Relaxed structures from a DFT study of Mg in place of Al at the 180° domain wall on (10-10) in wurtzite AlN

They can include metastable forms and reference structures, such as a clean host or a free molecule. Learned potentials proposed many of the starting structures, and made any amorphous part.

The defect with the wall at one place (Al215MgN216, charge -1), relaxed in r2SCAN+rVV10:
432
Lattice="14.9181 0 0 0 12.4148 0 -0.0006 1.5534 24.2525" pbc="T T T"
N 2.722 2.243 0.942
Al 4.641 2.242 0.95
N 7.694 2.242 0.941
Al 9.614 2.242 0.948
N 12.666 2.243 0.94
Al 14.587 2.243 0.948
N 2.722 5.346 0.941
Al 4.642 5.346 0.949
N 7.694 5.346 0.941
Al 9.614 5.346 0.947
N 12.666 5.346 0.939
Al 14.586 5.346 0.946
N 12.666 8.45 0.94
Al 14.587 8.45 0.947
N 2.722 8.45 0.942
Al 4.641 8.45 0.949
N 7.694 8.45 0.941
Al 9.614 8.45 0.948
N 2.722 11.554 0.942
Al 4.641 11.554 0.949
N 7.694 11.554 0.941
Al 9.614 11.554 0.948
N 12.666 11.554 0.94
Al 14.587 11.554 0.948
N 0.251 0.691 1.813
Al 2.139 0.691 1.807
N 5.224 0.691 1.816
Al 7.112 0.691 1.806
N 10.197 0.691 1.814
Al 12.085 0.691 1.805
N 0.252 3.796 1.812
Al 2.14 3.795 1.806
N 5.224 3.794 1.816
Al 7.112 3.794 1.806
N 10.196 3.795 1.814
Al 12.084 3.795 1.804
N 0.252 6.897 1.812
Al 2.14 6.898 1.806
N 5.224 6.898 1.816
Al 7.112 6.898 1.806
N 10.196 6.898 1.814
Al 12.084 6.898 1.804
N 0.251 10.002 1.813
Al 2.139 10.002 1.807
N 5.224 10.002 1.816
Al 7.112 10.002 1.806
N 10.197 10.002 1.814
Al 12.085 10.002 1.805
N 2.73 0.691 3.603
Al 4.625 0.691 3.613
N 7.703 0.691 3.603
Al 9.598 0.691 3.61
N 12.675 0.691 3.6
Al 14.571 0.691 3.61
N 2.73 3.795 3.602
Al 4.625 3.795 3.612
N 7.702 3.795 3.602
Al 9.597 3.795 3.61
N 12.674 3.796 3.599
Al 14.57 3.796 3.606
N 2.73 6.898 3.602
Al 4.625 6.898 3.612
N 7.702 6.898 3.602
Al 9.597 6.898 3.61
N 12.674 6.897 3.599
Al 14.57 6.897 3.606
N 2.73 10.002 3.603
Al 4.625 10.002 3.612
N 7.703 10.002 3.603
Al 9.598 10.002 3.61
N 12.675 10.001 3.6
Al 14.571 10.001 3.61
N 0.243 2.247 4.489
Al 2.142 2.243 4.499
N 5.217 2.243 4.499
Al 7.115 2.243 4.499
N 10.188 2.244 4.496
Al 12.087 2.244 4.496
N 0.243 5.346 4.495
Al 2.142 5.346 4.499
N 5.216 5.346 4.5
Al 7.115 5.346 4.499
N 10.188 5.346 4.498
Al 12.087 5.346 4.498
N 0.243 8.446 4.489
Al 2.142 8.449 4.499
N 5.217 8.45 4.499
N 10.188 8.449 4.496
Al 12.087 8.449 4.497
Al 7.115 8.45 4.499
N 0.243 11.554 4.493
Al 2.141 11.554 4.501
N 5.216 11.554 4.499
Al 7.115 11.554 4.5
N 10.19 11.554 4.497
Al 12.09 11.554 4.499
N 2.731 2.245 6.288
Al 4.627 2.242 6.296
N 7.703 2.244 6.289
Al 9.601 2.243 6.293
N 12.672 2.246 6.284
Al 14.571 2.248 6.285
N 2.73 5.347 6.289
Al 4.626 5.347 6.296
N 7.702 5.347 6.289
Al 9.6 5.347 6.294
N 12.673 5.347 6.287
Al 14.572 5.347 6.293
N 2.731 8.448 6.287
N 7.703 8.449 6.289
Al 9.601 8.45 6.293
N 12.672 8.447 6.284
Al 14.571 8.445 6.285
Al 4.627 8.451 6.296
N 2.729 11.554 6.291
Al 4.626 11.554 6.297
N 7.704 11.554 6.289
Al 9.602 11.554 6.294
N 12.675 11.554 6.287
Al 14.576 11.554 6.294
N 0.242 0.705 7.16
Al 2.137 0.693 7.19
N 5.22 0.691 7.184
Al 7.115 0.691 7.187
N 10.188 0.693 7.181
Al 12.088 0.692 7.187
N 0.242 3.797 7.181
Al 2.14 3.794 7.189
N 5.217 3.795 7.187
Al 7.114 3.795 7.188
N 10.188 3.795 7.185
Al 12.086 3.795 7.187
N 0.242 6.896 7.181
Al 2.14 6.899 7.189
N 5.217 6.898 7.187
Al 7.114 6.898 7.188
N 10.188 6.898 7.185
Al 12.086 6.899 7.187
N 0.242 9.988 7.16
Al 2.137 10 7.19
N 5.22 10.002 7.184
Al 7.115 10.002 7.187
N 10.188 10 7.181
Al 12.088 10.001 7.187
N 2.745 0.7 8.973
Al 4.633 0.692 8.984
N 7.7 0.694 8.976
Al 9.6 0.691 8.979
N 12.671 0.695 8.97
Al 14.579 0.684 8.968
N 2.729 3.796 8.977
Al 4.627 3.794 8.984
N 7.704 3.797 8.977
Al 9.603 3.794 8.983
N 12.672 3.796 8.975
Al 14.574 3.791 8.981
N 2.729 6.897 8.977
Al 4.627 6.899 8.984
N 7.704 6.897 8.977
Al 9.603 6.899 8.983
N 12.672 6.898 8.975
Al 14.574 6.902 8.981
N 2.745 9.994 8.973
Al 4.633 10.002 8.984
N 7.7 10 8.976
Al 9.6 10.002 8.979
N 12.671 9.999 8.97
Al 14.579 10.009 8.968
N 0.28 11.554 9.744
N 0.241 2.246 9.871
Al 2.137 2.239 9.874
N 5.222 2.246 9.874
Al 7.113 2.244 9.87
N 10.185 2.244 9.875
Al 12.086 2.239 9.871
N 0.24 5.347 9.869
Al 2.136 5.347 9.871
N 5.217 5.347 9.875
Al 7.112 5.347 9.87
N 10.187 5.347 9.875
Al 12.084 5.347 9.869
N 0.241 8.448 9.871
N 5.222 8.448 9.874
Al 7.113 8.449 9.87
N 10.185 8.45 9.875
Al 2.137 8.454 9.874
Al 12.086 8.455 9.871
Al 2.126 11.554 9.856
N 5.221 11.554 9.878
Al 7.118 11.554 9.875
N 10.171 11.554 9.858
Al 12.078 11.554 9.875
N 2.75 2.25 11.661
Al 4.629 2.242 11.675
N 7.707 2.247 11.662
Al 9.595 2.246 11.678
N 12.673 2.249 11.663
Al 14.57 2.251 11.686
N 2.739 5.347 11.663
Al 4.623 5.347 11.676
N 7.711 5.347 11.663
Al 9.599 5.347 11.676
N 12.674 5.347 11.662
Al 14.565 5.347 11.67
N 2.75 8.444 11.661
N 7.707 8.447 11.662
Al 9.595 8.448 11.678
N 12.673 8.445 11.663
Al 14.57 8.443 11.686
Al 4.629 8.451 11.675
N 2.722 11.554 11.666
Al 4.61 11.554 11.677
N 7.723 11.554 11.664
Al 9.626 11.554 11.676
N 12.55 11.554 11.661
Mg 14.58 11.554 11.679
N 0.23 3.816 12.538
Al 2.147 3.793 12.529
N 5.211 3.797 12.54
Al 7.128 3.796 12.532
N 10.175 3.798 12.543
Al 12.098 3.794 12.532
N 0.23 6.878 12.538
Al 2.147 6.901 12.529
N 5.211 6.897 12.54
Al 7.128 6.898 12.532
N 10.175 6.895 12.543
Al 12.098 6.9 12.532
Al 2.134 9.99 12.541
N 5.214 10.004 12.538
Al 7.136 10.006 12.532
Al 12.091 10.007 12.53
Al 2.134 13.119 12.541
N 5.214 13.104 12.538
Al 7.136 13.103 12.532
Al 12.091 13.102 12.53
N 0.265 9.89 12.603
N 10.155 9.988 12.555
N 10.155 13.121 12.555
N 0.265 13.218 12.603
Al 0.331 3.792 14.414
N 2.254 3.793 14.412
Al 5.307 3.796 14.416
N 7.228 3.797 14.413
Al 10.28 3.795 14.419
N 12.198 3.796 14.414
Al 0.331 6.902 14.414
N 2.254 6.901 14.412
Al 5.307 6.898 14.416
N 7.228 6.898 14.413
Al 10.28 6.9 14.419
N 12.198 6.899 14.414
Al 0.348 9.988 14.428
N 2.281 10.006 14.433
Al 5.304 10.002 14.415
N 7.226 10.001 14.415
Al 10.276 10.001 14.421
N 12.192 10 14.419
Al 0.348 13.121 14.428
N 2.281 13.103 14.433
Al 5.304 13.107 14.415
N 7.226 13.108 14.415
Al 10.276 13.108 14.421
N 12.192 13.109 14.419
Al 2.84 2.244 15.278
N 4.73 2.248 15.291
Al 7.808 2.244 15.275
N 9.694 2.247 15.295
Al 12.785 2.242 15.276
N 14.67 2.254 15.312
Al 2.832 5.347 15.271
N 4.723 5.347 15.289
Al 7.81 5.347 15.275
N 9.697 5.347 15.291
Al 12.784 5.347 15.274
N 14.671 5.347 15.291
N 4.73 8.447 15.291
N 9.694 8.447 15.295
N 14.67 8.44 15.312
Al 2.84 8.451 15.278
Al 7.808 8.451 15.275
Al 12.785 8.453 15.276
Al 2.848 11.555 15.284
N 4.738 11.554 15.294
Al 7.806 11.555 15.275
N 9.692 11.555 15.293
Al 12.789 11.555 15.266
N 14.677 11.555 15.294
Al 0.353 2.247 17.089
N 2.25 2.246 17.084
Al 5.324 2.244 17.081
N 7.219 2.244 17.079
Al 10.297 2.244 17.082
N 12.19 2.245 17.081
Al 0.35 5.347 17.08
N 2.247 5.347 17.078
Al 5.322 5.347 17.079
N 7.218 5.347 17.077
Al 10.297 5.347 17.081
N 12.192 5.347 17.078
Al 0.353 8.447 17.089
N 2.25 8.448 17.084
N 12.19 8.45 17.081
Al 5.324 8.45 17.081
N 7.219 8.451 17.079
Al 10.297 8.45 17.082
Al 0.354 11.555 17.08
N 2.25 11.555 17.088
Al 5.327 11.555 17.082
N 7.221 11.555 17.08
Al 10.299 11.555 17.079
N 12.193 11.555 17.076
Al 2.835 3.797 17.97
N 4.734 3.797 17.975
Al 7.806 3.796 17.968
N 9.705 3.797 17.976
Al 12.781 3.796 17.968
N 14.679 3.799 17.982
Al 2.835 6.898 17.97
N 4.734 6.898 17.975
Al 7.807 6.899 17.968
N 9.705 6.898 17.976
Al 12.781 6.899 17.968
N 14.679 6.896 17.982
Al 2.835 10.002 17.971
N 4.735 10.002 17.976
Al 7.808 10.003 17.968
N 9.706 10.003 17.975
Al 12.781 10.004 17.966
N 14.68 10.002 17.979
Al 2.835 13.107 17.971
N 4.735 13.107 17.976
Al 7.808 13.107 17.968
N 9.706 13.107 17.975
Al 12.781 13.106 17.966
N 14.68 13.107 17.979
Al 0.348 3.797 19.769
N 2.248 3.797 19.768
Al 5.32 3.796 19.766
N 7.219 3.796 19.765
Al 10.293 3.796 19.766
N 12.191 3.796 19.766
Al 0.348 6.898 19.769
N 2.248 6.898 19.768
Al 5.32 6.899 19.766
N 7.219 6.899 19.765
Al 10.293 6.899 19.766
N 12.191 6.899 19.766
Al 0.348 10.003 19.767
N 2.248 10.002 19.769
Al 5.321 10.003 19.766
N 7.22 10.003 19.766
Al 10.294 10.003 19.765
N 12.192 10.003 19.765
Al 0.348 13.107 19.767
N 2.248 13.108 19.769
Al 5.321 13.107 19.766
N 7.22 13.107 19.766
Al 10.294 13.107 19.765
N 12.192 13.107 19.765
Al 2.838 2.244 20.654
N 4.734 2.244 20.662
Al 7.81 2.244 20.653
N 9.706 2.244 20.661
Al 12.783 2.244 20.652
N 14.679 2.244 20.663
Al 2.838 5.347 20.655
N 4.734 5.347 20.662
Al 7.81 5.348 20.653
N 9.705 5.347 20.662
Al 12.783 5.347 20.653
N 14.678 5.347 20.665
Al 2.838 8.451 20.654
N 4.734 8.451 20.662
Al 7.81 8.451 20.653
N 9.706 8.451 20.661
Al 12.783 8.451 20.652
N 14.679 8.451 20.663
Al 2.838 11.555 20.654
N 4.734 11.555 20.662
Al 7.811 11.555 20.653
N 9.706 11.555 20.661
Al 12.783 11.555 20.652
N 14.679 11.555 20.663
N 2.239 2.244 22.45
N 7.211 2.244 22.448
N 12.184 2.244 22.448
N 7.211 5.348 22.448
N 12.183 5.347 22.448
N 2.239 8.451 22.45
N 7.211 8.451 22.448
N 12.183 8.452 22.447
N 2.239 11.555 22.45
N 7.211 11.555 22.448
N 12.184 11.555 22.448
Al 0.351 2.244 22.459
Al 5.323 2.244 22.459
Al 10.296 2.244 22.458
Al 0.351 5.347 22.46
N 2.239 5.348 22.451
Al 5.323 5.348 22.459
Al 10.295 5.348 22.459
Al 0.351 8.451 22.459
Al 5.323 8.451 22.459
Al 10.296 8.451 22.458
Al 0.351 11.555 22.459
Al 5.323 11.555 22.459
Al 10.296 11.555 22.458
Al 2.822 3.796 23.317
N 4.742 3.796 23.324
Al 7.794 3.796 23.316
N 9.713 3.796 23.322
Al 12.767 3.796 23.315
N 14.686 3.795 23.323
Al 2.822 6.9 23.317
N 4.742 6.899 23.323
Al 7.793 6.9 23.316
N 9.713 6.9 23.322
Al 12.766 6.9 23.314
N 14.686 6.9 23.321
Al 2.821 10.003 23.317
N 4.742 10.003 23.323
Al 7.794 10.003 23.316
N 9.713 10.003 23.322
Al 12.767 10.003 23.315
N 14.687 10.003 23.322
Al 2.821 13.107 23.317
N 4.742 13.107 23.323
Al 7.794 13.107 23.316
N 9.714 13.107 23.322
Al 12.767 13.107 23.315
N 14.687 13.107 23.322

The defect with the wall at one place (Al215MgN216, charge -1), relaxed in r2SCAN+rVV10:
432
Lattice="14.9181 0 0 0 12.4148 0 -0.0006 1.5534 24.2525" pbc="T T T"
N 2.722 2.242 0.942
Al 4.641 2.242 0.949
N 7.694 2.242 0.941
Al 9.614 2.242 0.948
N 12.666 2.243 0.94
Al 14.586 2.242 0.948
N 2.722 5.346 0.941
Al 4.641 5.346 0.949
N 7.693 5.346 0.94
Al 9.613 5.346 0.947
N 12.666 5.346 0.939
Al 14.586 5.346 0.946
N 2.722 8.45 0.941
Al 4.641 8.45 0.949
N 7.694 8.45 0.941
N 12.666 8.45 0.94
Al 14.586 8.45 0.947
Al 9.614 8.45 0.947
N 2.722 11.554 0.942
Al 4.641 11.554 0.949
N 7.694 11.554 0.941
Al 9.614 11.554 0.948
N 12.666 11.554 0.94
Al 14.586 11.554 0.948
N 0.252 0.691 1.813
Al 2.14 0.691 1.807
N 5.225 0.691 1.816
Al 7.112 0.691 1.806
N 10.197 0.691 1.814
Al 12.085 0.691 1.805
N 0.252 3.796 1.812
Al 2.14 3.795 1.806
N 5.225 3.794 1.815
Al 7.112 3.794 1.806
N 10.196 3.795 1.814
Al 12.084 3.795 1.804
N 0.252 6.897 1.812
Al 2.14 6.898 1.806
N 5.225 6.898 1.815
Al 7.112 6.898 1.806
N 10.196 6.898 1.814
Al 12.084 6.898 1.804
N 0.252 10.001 1.813
Al 2.14 10.002 1.806
N 5.224 10.002 1.816
Al 7.112 10.002 1.806
N 10.197 10.002 1.814
Al 12.085 10.002 1.805
N 2.731 0.691 3.603
Al 4.625 0.691 3.612
N 7.703 0.691 3.603
Al 9.599 0.691 3.61
N 12.676 0.691 3.601
Al 14.572 0.691 3.61
N 2.731 3.795 3.602
Al 4.626 3.795 3.611
N 7.703 3.795 3.602
Al 9.598 3.795 3.61
N 12.675 3.796 3.6
Al 14.571 3.796 3.607
N 2.731 6.897 3.601
Al 4.626 6.898 3.611
N 7.703 6.898 3.602
Al 9.598 6.898 3.61
N 12.675 6.897 3.6
Al 14.571 6.896 3.606
N 2.731 10.002 3.603
Al 4.625 10.002 3.612
N 7.703 10.002 3.603
Al 9.599 10.002 3.61
N 12.676 10.001 3.601
Al 14.572 10.001 3.61
N 0.244 2.247 4.489
Al 2.143 2.244 4.499
N 5.218 2.243 4.499
Al 7.117 2.243 4.5
N 10.189 2.244 4.496
Al 12.088 2.244 4.497
N 0.244 5.346 4.496
Al 2.143 5.346 4.5
N 5.218 5.346 4.499
Al 7.116 5.346 4.5
N 10.189 5.346 4.498
Al 12.089 5.346 4.498
N 0.244 8.445 4.489
Al 2.143 8.449 4.499
N 5.218 8.45 4.499
Al 7.117 8.45 4.5
N 10.189 8.449 4.496
Al 12.088 8.449 4.497
N 0.244 11.554 4.493
Al 2.142 11.554 4.502
N 5.218 11.554 4.499
Al 7.116 11.554 4.5
N 10.191 11.554 4.496
Al 12.091 11.554 4.499
N 2.733 2.245 6.288
Al 4.629 2.243 6.296
N 7.705 2.244 6.289
Al 9.603 2.244 6.292
N 12.674 2.246 6.285
Al 14.572 2.248 6.285
N 2.731 5.347 6.289
Al 4.628 5.347 6.296
N 7.704 5.346 6.29
Al 9.602 5.346 6.294
N 12.675 5.346 6.288
Al 14.574 5.346 6.293
N 2.733 8.448 6.287
N 7.705 8.449 6.289
Al 9.603 8.449 6.292
N 12.674 8.447 6.285
Al 14.572 8.445 6.285
Al 4.628 8.451 6.296
N 2.731 11.554 6.291
Al 4.627 11.554 6.297
N 7.706 11.554 6.289
Al 9.604 11.554 6.293
N 12.677 11.554 6.287
Al 14.578 11.554 6.294
N 0.244 0.706 7.16
Al 2.14 0.693 7.191
N 5.222 0.691 7.184
Al 7.117 0.691 7.188
N 10.19 0.693 7.181
Al 12.091 0.692 7.188
N 0.244 3.797 7.183
Al 2.142 3.794 7.189
N 5.219 3.795 7.187
Al 7.116 3.795 7.189
N 10.19 3.795 7.185
Al 12.089 3.794 7.188
N 0.244 6.896 7.183
Al 2.142 6.899 7.189
N 5.219 6.898 7.187
Al 7.116 6.898 7.189
N 10.19 6.898 7.185
Al 12.089 6.899 7.188
N 0.244 9.987 7.16
Al 2.14 10 7.191
N 5.222 10.002 7.184
Al 7.117 10.002 7.188
N 10.19 10 7.181
Al 12.091 10.001 7.188
N 2.748 0.7 8.973
Al 4.635 0.692 8.983
N 7.703 0.694 8.976
Al 9.601 0.692 8.978
N 12.673 0.694 8.972
Al 14.581 0.684 8.967
N 2.732 3.796 8.977
Al 4.628 3.794 8.983
N 7.707 3.797 8.977
Al 9.605 3.794 8.982
N 12.675 3.795 8.976
Al 14.575 3.791 8.982
N 2.732 6.897 8.977
Al 4.628 6.899 8.983
N 7.707 6.897 8.977
Al 9.605 6.899 8.982
N 12.675 6.898 8.976
Al 14.575 6.902 8.982
N 2.748 9.994 8.973
Al 4.635 10.002 8.983
N 7.703 9.999 8.976
Al 9.601 10.002 8.978
N 12.673 9.999 8.972
Al 14.581 10.009 8.967
N 0.284 11.554 9.742
N 0.245 2.245 9.873
Al 2.143 2.239 9.878
N 5.225 2.246 9.874
Al 7.118 2.244 9.875
N 10.189 2.244 9.875
Al 12.092 2.238 9.878
N 0.243 5.347 9.871
Al 2.141 5.347 9.877
N 5.22 5.347 9.876
Al 7.117 5.347 9.876
N 10.19 5.347 9.875
Al 12.089 5.347 9.875
N 0.245 8.448 9.873
N 5.225 8.447 9.874
Al 7.118 8.449 9.875
N 10.189 8.45 9.875
Al 2.143 8.454 9.878
Al 12.092 8.455 9.878
Al 2.131 11.554 9.86
N 5.225 11.554 9.878
Al 7.124 11.554 9.88
N 10.172 11.554 9.856
Al 12.081 11.554 9.881
Al 4.636 2.243 11.67
N 7.702 2.247 11.667
Al 9.601 2.246 11.671
N 12.672 2.248 11.668
Al 14.581 2.247 11.683
N 2.747 2.251 11.664
N 2.734 5.347 11.668
Al 4.63 5.347 11.671
N 7.706 5.347 11.667
Al 9.605 5.347 11.67
N 12.671 5.347 11.666
Al 14.572 5.347 11.668
N 2.747 8.443 11.664
N 7.702 8.447 11.667
Al 9.601 8.448 11.672
N 12.672 8.446 11.668
Al 14.581 8.446 11.683
Al 4.635 8.451 11.67
N 2.72 11.554 11.668
Al 4.618 11.554 11.671
N 7.719 11.554 11.668
Al 9.636 11.554 11.67
N 12.542 11.554 11.667
Mg 14.59 11.554 11.669
N 0.243 3.815 12.565
Al 2.135 3.793 12.556
N 5.221 3.797 12.567
Al 7.113 3.796 12.559
N 10.188 3.798 12.567
Al 12.086 3.793 12.557
N 0.243 6.878 12.565
Al 2.135 6.901 12.556
N 5.221 6.897 12.567
Al 7.113 6.898 12.559
N 10.188 6.896 12.567
Al 12.086 6.9 12.557
N 0.283 9.891 12.633
Al 2.127 9.99 12.567
N 5.224 10.004 12.565
Al 7.121 10.006 12.557
N 10.171 9.986 12.575
Al 12.077 10.008 12.555
Al 2.127 13.119 12.567
N 5.224 13.105 12.565
Al 7.121 13.102 12.557
N 10.171 13.122 12.575
Al 12.077 13.101 12.555
N 0.283 13.218 12.633
N 2.735 3.794 14.356
Al 4.622 3.794 14.363
N 7.712 3.796 14.355
Al 9.601 3.795 14.364
N 12.681 3.796 14.355
Al 14.573 3.794 14.362
N 2.735 6.9 14.356
Al 4.622 6.9 14.363
N 7.712 6.898 14.355
Al 9.601 6.899 14.364
N 12.681 6.898 14.355
Al 14.573 6.9 14.362
N 2.751 10.002 14.367
Al 4.63 10.003 14.364
N 7.709 10.001 14.358
Al 9.598 10 14.366
N 12.678 9.999 14.36
Al 14.576 9.988 14.364
N 2.751 13.107 14.367
Al 4.63 13.106 14.364
N 7.709 13.107 14.358
Al 9.598 13.109 14.366
N 12.678 13.11 14.36
Al 14.576 13.121 14.364
Al 2.145 2.241 15.222
N 5.211 2.246 15.23
Al 7.128 2.244 15.221
N 10.178 2.247 15.235
Al 12.102 2.243 15.221
N 0.23 5.347 15.235
Al 2.148 5.347 15.22
N 5.206 5.347 15.229
Al 7.126 5.347 15.22
N 10.18 5.347 15.232
Al 12.102 5.347 15.22
N 5.211 8.448 15.23
Al 7.128 8.45 15.221
N 10.178 8.447 15.235
Al 2.145 8.453 15.222
Al 12.102 8.452 15.221
N 0.231 11.554 15.235
Al 2.151 11.555 15.218
N 5.215 11.554 15.231
Al 7.13 11.554 15.222
N 10.177 11.554 15.231
Al 12.104 11.555 15.216
N 0.226 2.257 15.258
N 0.226 8.437 15.258
Al 0.335 2.247 17.118
N 2.256 2.244 17.108
Al 5.305 2.244 17.104
N 7.226 2.244 17.104
Al 10.28 2.245 17.107
N 12.198 2.245 17.106
Al 0.332 5.347 17.108
N 2.254 5.347 17.103
Al 5.305 5.347 17.104
N 7.225 5.347 17.102
Al 10.28 5.347 17.106
N 12.199 5.347 17.104
Al 0.335 8.447 17.118
Al 10.28 8.45 17.107
N 12.198 8.449 17.106
N 2.256 8.45 17.108
Al 5.305 8.451 17.104
N 7.226 8.45 17.104
Al 0.333 11.555 17.104
N 2.254 11.555 17.105
Al 5.307 11.555 17.104
N 7.228 11.555 17.105
Al 10.28 11.555 17.104
N 12.198 11.555 17.104
Al 2.836 3.796 17.963
N 4.724 3.796 17.977
Al 7.808 3.796 17.962
N 9.695 3.797 17.978
Al 12.782 3.796 17.964
N 14.668 3.799 17.987
Al 2.836 6.899 17.963
N 4.724 6.898 17.977
Al 7.808 6.899 17.962
N 9.695 6.898 17.978
Al 12.782 6.899 17.964
N 14.668 6.895 17.987
Al 2.836 10.004 17.962
N 4.725 10.003 17.977
Al 7.809 10.003 17.962
N 9.696 10.003 17.977
Al 12.782 10.003 17.961
N 14.669 10.003 17.983
Al 2.836 13.106 17.962
N 4.725 13.106 17.977
Al 7.809 13.107 17.962
N 9.696 13.107 17.977
Al 12.782 13.106 17.962
N 14.669 13.106 17.983
Al 0.349 3.797 19.775
N 2.246 3.796 19.767
Al 5.321 3.796 19.77
N 7.217 3.796 19.765
Al 10.293 3.796 19.77
N 12.189 3.796 19.767
Al 0.349 6.898 19.775
N 2.246 6.898 19.767
Al 5.321 6.899 19.77
N 7.217 6.899 19.765
Al 10.293 6.899 19.77
N 12.189 6.899 19.767
Al 0.349 10.004 19.772
N 2.246 10.003 19.767
Al 5.321 10.003 19.769
N 7.217 10.003 19.765
Al 10.294 10.003 19.769
N 12.19 10.003 19.766
Al 0.349 13.106 19.772
N 2.246 13.107 19.767
Al 5.321 13.107 19.769
N 7.218 13.107 19.765
Al 10.294 13.107 19.769
N 12.19 13.107 19.766
Al 2.835 2.244 20.652
N 4.732 2.244 20.661
Al 7.807 2.244 20.651
N 9.703 2.244 20.661
Al 12.78 2.244 20.651
N 14.677 2.244 20.663
Al 2.836 5.347 20.653
N 4.732 5.347 20.662
Al 7.807 5.347 20.651
N 9.703 5.347 20.662
Al 12.78 5.347 20.653
N 14.676 5.347 20.666
Al 2.835 8.451 20.651
N 4.732 8.451 20.661
Al 7.807 8.451 20.651
N 9.703 8.451 20.661
Al 12.78 8.451 20.651
N 14.677 8.451 20.663
Al 2.835 11.555 20.652
N 4.732 11.555 20.661
Al 7.807 11.555 20.651
N 9.704 11.555 20.661
Al 12.78 11.555 20.651
N 14.677 11.555 20.664
N 2.238 2.244 22.449
N 7.21 2.244 22.448
N 12.182 2.244 22.449
N 7.21 5.348 22.448
N 12.182 5.347 22.449
N 2.238 8.451 22.449
N 7.21 8.451 22.448
N 12.182 8.451 22.448
N 2.238 11.555 22.449
N 7.21 11.555 22.448
N 12.182 11.555 22.448
Al 0.35 2.244 22.46
Al 5.322 2.244 22.459
Al 10.295 2.244 22.459
Al 0.35 5.347 22.462
N 2.238 5.348 22.45
Al 5.322 5.347 22.459
Al 10.294 5.348 22.459
Al 0.35 8.452 22.46
Al 5.322 8.451 22.459
Al 10.295 8.451 22.458
Al 0.35 11.555 22.46
Al 5.322 11.555 22.459
Al 10.295 11.555 22.458
Al 2.821 3.796 23.317
N 4.741 3.796 23.323
Al 7.793 3.796 23.316
N 9.712 3.796 23.322
Al 12.766 3.795 23.315
N 14.686 3.795 23.323
Al 2.821 6.9 23.316
N 4.741 6.899 23.322
Al 7.792 6.9 23.315
N 9.712 6.9 23.322
Al 12.765 6.9 23.314
N 14.685 6.9 23.322
Al 2.821 10.003 23.316
N 4.741 10.003 23.323
Al 7.793 10.003 23.315
N 9.712 10.003 23.322
Al 12.766 10.003 23.315
N 14.686 10.003 23.322
Al 2.821 13.107 23.316
N 4.741 13.107 23.323
Al 7.793 13.107 23.315
N 9.712 13.107 23.322
Al 12.766 13.107 23.315
N 14.686 13.107 23.323
